Relaxed structures: Mg3MnN3

In Mg3MnN3, one N atom in 12 (6-fold site) was replaced by C, O or P. All runs used one cell of 28 atoms, in which the atoms and the lattice relaxed.

Mg3MnN3 (Cmcm), spin-polarized, relaxed in HSE06:
{"group": "Cmcm", "cell": {"a": 7.775, "b": 9.652, "c": 4.297}, "sites": [["Mg", "4c", 0, 0.396, 0.75], ["Mg", "8g", 0.2242, 0.1092, 0.75], ["Mn", "4c", 0, 0.1962, 0.25], ["N", "4c", 0, 0.3811, 0.25], ["N", "8g", 0.2028, 0.1174, 0.25]]}

C substituting for N (6-fold site) in Mg3MnN3 (Cmcm), 1 in 12, spin-polarized, relaxed in HSE06:
{"group": "Imm2", "cell": {"a": 7.799, "b": 8.642, "c": 9.629}, "sites": [["C", "2a", 0, 0, 0.8721], ["Mg", "2a", 0, 0, 0.1069], ["Mg", "2b", 0, 0.5, 0.1058], ["Mg", "4c", 0.2176, 0.5, 0.3877], ["Mg", "4c", 0.2234, 0, 0.3935], ["Mg", "4d", 0, 0.2556, 0.895], ["Mg", "8e", 0.2247, 0.2504, 0.6097], ["Mn", "2a", 0, 0, 0.6985], ["Mn", "2b", 0, 0.5, 0.696], ["Mn", "4d", 0, 0.249, 0.3039], ["N", "2b", 0, 0.5, 0.8818], ["N", "4c", 0.2016, 0.5, 0.6168], ["N", "4c", 0.2039, 0, 0.6186], ["N", "4d", 0, 0.2491, 0.1181], ["N", "8e", 0.2015, 0.2483, 0.3832]]}

C substituting for N (6-fold site) in Mg3MnN3 (Cmcm), 1 in 12, spin-polarized, relaxed in PBEsol:
{"group": "Imm2", "cell": {"a": 7.719, "b": 8.727, "c": 9.552}, "sites": [["C", "2a", 0, 0, 0.8738], ["Mg", "2a", 0, 0, 0.1089], ["Mg", "2b", 0, 0.5, 0.1078], ["Mg", "4c", 0.2142, 0.5, 0.3856], ["Mg", "4c", 0.219, 0, 0.3911], ["Mg", "4d", 0, 0.255, 0.893], ["Mg", "8e", 0.2199, 0.2502, 0.6119], ["Mn", "2a", 0, 0, 0.6975], ["Mn", "2b", 0, 0.5, 0.6966], ["Mn", "4d", 0, 0.2492, 0.3036], ["N", "2b", 0, 0.5, 0.8822], ["N", "4c", 0.203, 0.5, 0.6163], ["N", "4c", 0.2065, 0, 0.6175], ["N", "4d", 0, 0.2493, 0.1183], ["N", "8e", 0.2033, 0.2483, 0.3837]]}

C substituting for N (6-fold site) in Mg3MnN3 (Cmcm), 1 in 12, spin-polarized, relaxed in r2SCAN:
{"group": "Imm2", "cell": {"a": 7.77, "b": 8.686, "c": 9.621}, "sites": [["C", "2a", 0, 0, 0.8731], ["Mg", "2a", 0, 0, 0.1081], ["Mg", "2b", 0, 0.5, 0.107], ["Mg", "4c", 0.2158, 0.5, 0.3873], ["Mg", "4c", 0.2213, 0, 0.3927], ["Mg", "4d", 0, 0.2555, 0.8938], ["Mg", "8e", 0.2224, 0.2503, 0.6103], ["Mn", "2a", 0, 0, 0.6983], ["Mn", "2b", 0, 0.5, 0.6963], ["Mn", "4d", 0, 0.249, 0.3037], ["N", "2b", 0, 0.5, 0.8823], ["N", "4c", 0.2026, 0.5, 0.6164], ["N", "4c", 0.2051, 0, 0.6176], ["N", "4d", 0, 0.2493, 0.1179], ["N", "8e", 0.2026, 0.2483, 0.3838]]}

C substituting for N (6-fold site) in Mg3MnN3 (Cmcm), 1 in 12, spin-polarized, relaxed in r2SCAN+rVV10:
{"group": "Imm2", "cell": {"a": 7.755, "b": 8.675, "c": 9.587}, "sites": [["C", "2a", 0, 0, 0.8733], ["Mg", "2a", 0, 0, 0.1083], ["Mg", "2b", 0, 0.5, 0.1071], ["Mg", "4c", 0.2157, 0.5, 0.387], ["Mg", "4c", 0.2212, 0, 0.3922], ["Mg", "4d", 0, 0.2554, 0.8936], ["Mg", "8e", 0.2223, 0.2502, 0.6107], ["Mn", "2a", 0, 0, 0.6981], ["Mn", "2b", 0, 0.5, 0.6962], ["Mn", "4d", 0, 0.2493, 0.3039], ["N", "2b", 0, 0.5, 0.8823], ["N", "4c", 0.2033, 0.5, 0.6165], ["N", "4c", 0.2058, 0, 0.6177], ["N", "4d", 0, 0.2492, 0.1178], ["N", "8e", 0.2032, 0.2484, 0.3836]]}

O substituting for N (6-fold site) in Mg3MnN3 (Cmcm), 1 in 12, spin-polarized, relaxed in HSE06:
{"group": "Imm2", "cell": {"a": 7.761, "b": 8.597, "c": 9.683}, "sites": [["Mg", "2a", 0, 0, 0.1096], ["Mg", "2b", 0, 0.5, 0.103], ["Mg", "4c", 0.2253, 0.5, 0.3901], ["Mg", "4c", 0.2266, 0, 0.393], ["Mg", "4d", 0, 0.2504, 0.8972], ["Mg", "8e", 0.2244, 0.25, 0.6093], ["Mn", "2a", 0, 0, 0.6832], ["Mn", "2b", 0, 0.5, 0.6945], ["Mn", "4d", 0, 0.2496, 0.3043], ["N", "2b", 0, 0.5, 0.8786], ["N", "4c", 0.2031, 0.5, 0.6154], ["N", "4c", 0.2146, 0, 0.6162], ["N", "4d", 0, 0.2482, 0.1202], ["N", "8e", 0.2056, 0.252, 0.3811], ["O", "2a", 0, 0, 0.8967]]}

O substituting for N (6-fold site) in Mg3MnN3 (Cmcm), 1 in 12, spin-polarized, relaxed in PBEsol:
{"group": "Imm2", "cell": {"a": 7.712, "b": 8.674, "c": 9.53}, "sites": [["Mg", "2a", 0, 0, 0.1112], ["Mg", "2b", 0, 0.5, 0.1057], ["Mg", "4c", 0.2205, 0.5, 0.3855], ["Mg", "4c", 0.2211, 0, 0.3909], ["Mg", "4d", 0, 0.2506, 0.894], ["Mg", "8e", 0.2207, 0.2505, 0.612], ["Mn", "2a", 0, 0, 0.6856], ["Mn", "2b", 0, 0.5, 0.6942], ["Mn", "4d", 0, 0.2487, 0.3044], ["N", "2b", 0, 0.5, 0.8794], ["N", "4c", 0.2053, 0.5, 0.6147], ["N", "4c", 0.2153, 0, 0.62], ["N", "4d", 0, 0.248, 0.1191], ["N", "8e", 0.2075, 0.2512, 0.3815], ["O", "2a", 0, 0, 0.8929]]}

O substituting for N (6-fold site) in Mg3MnN3 (Cmcm), 1 in 12, spin-polarized, relaxed in r2SCAN:
{"group": "Imm2", "cell": {"a": 7.749, "b": 8.632, "c": 9.641}, "sites": [["Mg", "2a", 0, 0, 0.1106], ["Mg", "2b", 0, 0.5, 0.1043], ["Mg", "4c", 0.2234, 0.5, 0.3885], ["Mg", "4c", 0.2243, 0, 0.3921], ["Mg", "4d", 0, 0.2501, 0.8954], ["Mg", "8e", 0.2228, 0.2502, 0.6102], ["Mn", "2a", 0, 0, 0.684], ["Mn", "2b", 0, 0.5, 0.6944], ["Mn", "4d", 0, 0.2493, 0.3043], ["N", "2b", 0, 0.5, 0.8792], ["N", "4c", 0.2046, 0.5, 0.6151], ["N", "4c", 0.2153, 0, 0.6171], ["N", "4d", 0, 0.2483, 0.1195], ["N", "8e", 0.2066, 0.2518, 0.3817], ["O", "2a", 0, 0, 0.896]]}

O substituting for N (6-fold site) in Mg3MnN3 (Cmcm), 1 in 12, spin-polarized, relaxed in r2SCAN+rVV10:
{"group": "Imm2", "cell": {"a": 7.737, "b": 8.622, "c": 9.599}, "sites": [["Mg", "2a", 0, 0, 0.1107], ["Mg", "2b", 0, 0.5, 0.1045], ["Mg", "4c", 0.2235, 0.5, 0.3878], ["Mg", "4c", 0.2242, 0, 0.3919], ["Mg", "4d", 0, 0.25, 0.8952], ["Mg", "8e", 0.2228, 0.2502, 0.6106], ["Mn", "2a", 0, 0, 0.6835], ["Mn", "2b", 0, 0.5, 0.6943], ["Mn", "4d", 0, 0.2492, 0.3046], ["N", "2b", 0, 0.5, 0.8793], ["N", "4c", 0.205, 0.5, 0.6151], ["N", "4c", 0.2161, 0, 0.6176], ["N", "4d", 0, 0.2481, 0.1195], ["N", "8e", 0.2073, 0.2516, 0.3816], ["O", "2a", 0, 0, 0.8957]]}

P substituting for N (6-fold site) in Mg3MnN3 (Cmcm), 1 in 12, spin-polarized, relaxed in HSE06:
28
Lattice="-4.2625 -5.1803 -4.3002 3.9462 -4.943 -4.3002 3.9462 -4.943 4.3002" pbc="T T T"
Mg 2.308 -10.602 -5.373
Mg -0.821 -8.928 -5.373
N 2.355 -8.52 -5.373
Mg 1.66 -6.463 -5.373
Mg 4.439 -5.786 -3.394
N 3.4 -13.839 -3.259
Mn 3.549 -12.033 -3.235
N 2.267 -10.841 -3.206
N -0.546 -8.896 -3.186
Mg 1.954 -8.614 -3.223
Mn -0.397 -7.09 -3.21
N 1.248 -6.531 -3.212
N -1.679 -5.898 -3.239
Mg 1.541 -4.42 -3.208
Mg 2.148 -10.739 -1.073
N 5.35 -9.309 -1.073
Mg -0.777 -9.117 -1.073
N 2.208 -8.68 -1.073
Mn 3.918 -8.31 -1.073
Mg 1.582 -6.492 -1.073
P 4.11 -6.18 -1.073
N 1.375 -4.155 -1.073
Mn 0.064 -2.993 -1.073
Mg 1.954 -8.614 1.078
N 1.248 -6.531 1.067
Mg 1.541 -4.42 1.063
Mg 4.439 -5.786 1.249
N 4.145 -6.118 3.228

P substituting for N (6-fold site) in Mg3MnN3 (Cmcm), 1 in 12, spin-polarized, relaxed in PBEsol (doubtful: it relaxed to a cell whose proportions differ from the given one's by over 8%):
28
Lattice="-3.7796 -5.0554 -4.424 3.7909 -5.0642 -4.424 3.7909 -5.0642 4.424" pbc="T T T"
Mg 2.74 -10.657 -5.527
Mg -0.293 -8.911 -5.527
N 2.218 -8.627 -5.527
Mg 1.714 -6.461 -5.527
Mg 3.936 -6.047 -3.482
N -1.313 -5.835 -3.361
N 3.561 -13.928 -3.331
Mn 3.711 -12.117 -3.31
N 2.478 -10.9 -3.27
N -0.23 -8.864 -3.3
Mg 2.022 -8.749 -3.309
Mn -0.08 -7.053 -3.321
N 1.583 -6.51 -3.331
Mg 1.454 -4.366 -3.317
Mg 2.296 -10.867 -1.103
N 5.173 -9.451 -1.103
Mg -0.213 -9.008 -1.103
N 2.078 -8.769 -1.103
Mn 3.804 -8.403 -1.103
Mg 1.698 -6.522 -1.103
P 4.185 -6.332 -1.103
N 1.285 -4.308 -1.103
Mn 0.075 -3.028 -1.103
Mg 2.022 -8.749 1.102
N 1.583 -6.51 1.124
Mg 1.454 -4.366 1.11
Mg 3.936 -6.047 1.276
N 3.976 -6.284 3.321

P substituting for N (6-fold site) in Mg3MnN3 (Cmcm), 1 in 12, spin-polarized, relaxed in r2SCAN:
28
Lattice="-4.1427 -5.1382 -4.3456 3.9045 -4.9599 -4.3456 3.9045 -4.9599 4.3456" pbc="T T T"
N -0.456 -8.879 -7.635
Mg 2.376 -10.624 -5.429
Mg -0.686 -8.883 -5.429
N 2.319 -8.539 -5.429
Mg 1.682 -6.44 -5.429
Mg 4.332 -5.856 -3.429
Mn 3.581 -12.026 -3.263
Mg 1.971 -8.627 -3.256
Mn -0.323 -7.066 -3.25
N 1.323 -6.5 -3.258
N -1.607 -5.874 -3.281
Mg 1.528 -4.374 -3.251
N 2.297 -10.834 -3.232
N -0.456 -8.879 -3.224
Mg 2.178 -10.758 -1.084
N 5.311 -9.303 -1.084
Mg -0.611 -9.055 -1.084
N 2.156 -8.688 -1.084
Mn 3.877 -8.304 -1.084
Mg 1.577 -6.474 -1.084
P 4.089 -6.19 -1.084
N 1.374 -4.174 -1.084
Mn 0.068 -3.002 -1.084
Mg 1.971 -8.627 1.088
N 1.323 -6.5 1.09
Mg 1.528 -4.374 1.084
Mg 4.332 -5.856 1.261
N 4.094 -6.139 3.262

P substituting for N (6-fold site) in Mg3MnN3 (Cmcm), 1 in 12, spin-polarized, relaxed in r2SCAN+rVV10:
28
Lattice="-3.9665 -5.1007 -4.3706 3.8482 -5.012 -4.3706 3.8482 -5.012 4.3706" pbc="T T T"
N -0.33 -8.883 -7.668
Mg 2.501 -10.661 -5.461
Mg -0.486 -8.904 -5.461
N 2.267 -8.593 -5.461
Mg 1.72 -6.441 -5.461
Mg 4.176 -5.946 -3.446
Mn 3.635 -12.073 -3.275
N -0.33 -8.883 -3.253
Mg 1.982 -8.684 -3.275
Mn -0.213 -7.061 -3.276
N 1.437 -6.503 -3.288
N -1.481 -5.862 -3.311
Mg 1.519 -4.372 -3.276
N 2.367 -10.874 -3.24
Mg 2.221 -10.816 -1.09
N 5.248 -9.364 -1.09
Mg -0.373 -9.036 -1.09
N 2.086 -8.736 -1.09
Mn 3.823 -8.368 -1.09
Mg 1.613 -6.488 -1.09
P 4.094 -6.268 -1.09
N 1.356 -4.221 -1.09
Mn 0.073 -3.023 -1.09
Mg 1.982 -8.684 1.095
N 1.437 -6.503 1.108
Mg 1.519 -4.372 1.096
Mg 4.176 -5.946 1.266
N 4.028 -6.212 3.28
